Relaxed surfaces of ErNiAl4Ge2 (R-3m)

Miller indices refer to the conventional cell with roughly a = 4.0 Å, c = 30.4 Å. A slab's termination, or an adsorbate's site, needn't be the most stable one. Unless it was free, the lattice is the bulk crystal's, which may come from another functional.

A (10-14) slab (16 Al, 4 Er, 8 Ge and 4 Ni atoms), relaxed in LDA:
32
Lattice="4.0133 0 0 0 11.0465 0 0 0 26.7218" pbc="T T F"
Al 0 2.1 7.851
Ge 2.007 3.566 8.124
Al 2.007 9.945 8.054
Er 0 5.483 8.72
Ni 0 11.022 8.72
Ge 2.007 7.5 8.763
Al 2.007 1.126 9.443
Al 0 8.802 9.626
Al 2.007 3.592 10.727
Al 0 0.315 11.057
Ge 0 4.99 11.418
Er 2.007 7.005 11.726
Ni 2.007 1.46 11.81
Ge 0 8.947 12.188
Al 0 2.565 12.536
Al 2.007 10.353 12.788
Al 0 5.067 13.934
Al 2.007 1.809 14.186
Ge 2.007 6.474 14.534
Ni 0 2.914 14.912
Er 0 8.415 14.996
Ge 2.007 10.43 15.304
Al 2.007 4.059 15.664
Al 0 0.782 15.995
Al 2.007 6.618 17.096
Al 0 3.248 17.279
Ni 2.007 4.399 18.001
Ge 0 7.921 17.958
Er 2.007 9.937 18.002
Ge 0 0.808 18.598
Al 0 5.476 18.668
Al 2.007 2.274 18.87

A (10-17) slab (16 Al, 4 Er, 8 Ge and 4 Ni atoms), relaxed in LDA with the first 12 atoms held:
32
Lattice="4.0133 0 0 -2.0066 12.8964 0 0 0 25.3455" pbc="T T F"
Ni 0 10.711 10.814
Al 2.007 11.97 11.285
Al 0 1.832 12.034
Ge 2.007 7.366 12.029
Er 0 5.355 12.165
Ge 2.007 3.345 12.301
Al 0 8.879 12.295
Al 0 11.637 13.045
Ni 0 0 13.516
Al 2.007 1.26 13.987
Al 2.007 4.018 14.737
Ge 0 9.551 14.732
Al 0 7.276 7.939
Ni 2.007 8.491 8.262
Al 0 9.831 8.593
Ge 0 5.066 9.143
Ge -0.001 1.146 9.466
Al -0.001 12.589 9.473
Er 2.006 3.116 9.581
Al 2.007 6.539 9.636
Al 2.007 9.443 10.376
Er 2.007 7.533 14.894
Ge 0 5.52 14.966
Al 2.007 11.081 15.069
Al 0 0.93 15.745
Ni 2.007 2.179 16.205
Al 0 3.448 16.729
Al 0 6.315 17.331
Al 2.007 0.231 17.463
Er 0 9.609 17.499
Ge 2.007 11.659 17.607
Ge 2.006 7.636 17.823

A (0001) slab (16 Al, 4 Er, 8 Ge and 4 Ni atoms), relaxed in LDA:
32
Lattice="4.0133 0 0 0 6.9512 0 0 0 35.3349" pbc="T T F"
Er 0 0.064 8.004
Ge 0 2.41 9.194
Ge 2.007 5.694 9.208
Al 2.007 1.156 10.255
Al 0 4.624 10.31
Al 0 2.302 11.891
Al 2.007 5.798 11.965
Ni 2.007 1.155 12.645
Ni 0 4.634 12.651
Al 0 0.009 13.337
Al 2.007 3.465 13.329
Al 2.007 1.156 15.003
Al 0 4.635 15.004
Ge 0 0.002 16.023
Ge 2.007 3.473 16.014
Er 0 2.32 17.671
Er 2.007 5.79 17.664
Ge 2.007 1.156 19.312
Ge 0 4.637 19.321
Al 0 0.003 20.332
Al 2.007 3.474 20.331
Al 2.007 1.149 21.998
Al 0 4.644 22.006
Ni 0 0.004 22.69
Ni 2.007 3.476 22.683
Al 0 2.312 23.369
Al 2.007 5.808 23.444
Al 2.007 3.486 25.025
Al 0 0.002 25.08
Ge 0 2.415 26.127
Ge 2.007 5.7 26.141
Er 2.007 1.095 27.331

A (1 0 -1 10) slab (20 Al, 5 Er, 10 Ge and 5 Ni atoms), relaxed in LDA:
40
Lattice="4.0133 0 0 0 15.3221 0 0 0 25.3642" pbc="T T F"
Ge 2.007 1.325 7.555
Al 0 2.744 7.742
Al 0 5.529 7.896
Ni 2.007 6.91 8.201
Er 0 14.788 8.219
Al 0 8.215 8.381
Ge 2.007 12.736 8.44
Al 0 11.309 8.764
Al 2.007 5.396 9.936
Ge 0 3.872 9.993
Al 2.007 8.306 10.123
Ni 0 9.629 10.337
Er 2.007 1.93 10.412
Al 2.007 10.957 10.645
Al 2.007 13.75 10.845
Ge 0 15.291 10.961
Al 0 8.078 12.142
Ge 2.007 6.563 12.169
Al 0 10.931 12.422
Er 0 4.588 12.682
Ni 2.007 12.249 12.682
Al 0 13.566 12.942
Al 0 1.097 13.222
Ge 2.007 2.612 13.195
Ge 0 9.207 14.403
Al 2.007 10.747 14.52
Al 2.007 13.541 14.719
Er 2.007 7.246 14.952
Ni 0 14.869 15.027
Al 2.007 0.869 15.241
Al 2.007 3.78 15.428
Ge 0 5.304 15.372
Al 0 13.189 16.601
Ge 2.007 11.761 16.924
Al 0 0.96 16.984
Er 0 9.71 17.145
Ni 2.007 2.266 17.163
Al 0 3.647 17.468
Al 0 6.431 17.622
Ge 2.007 7.851 17.81
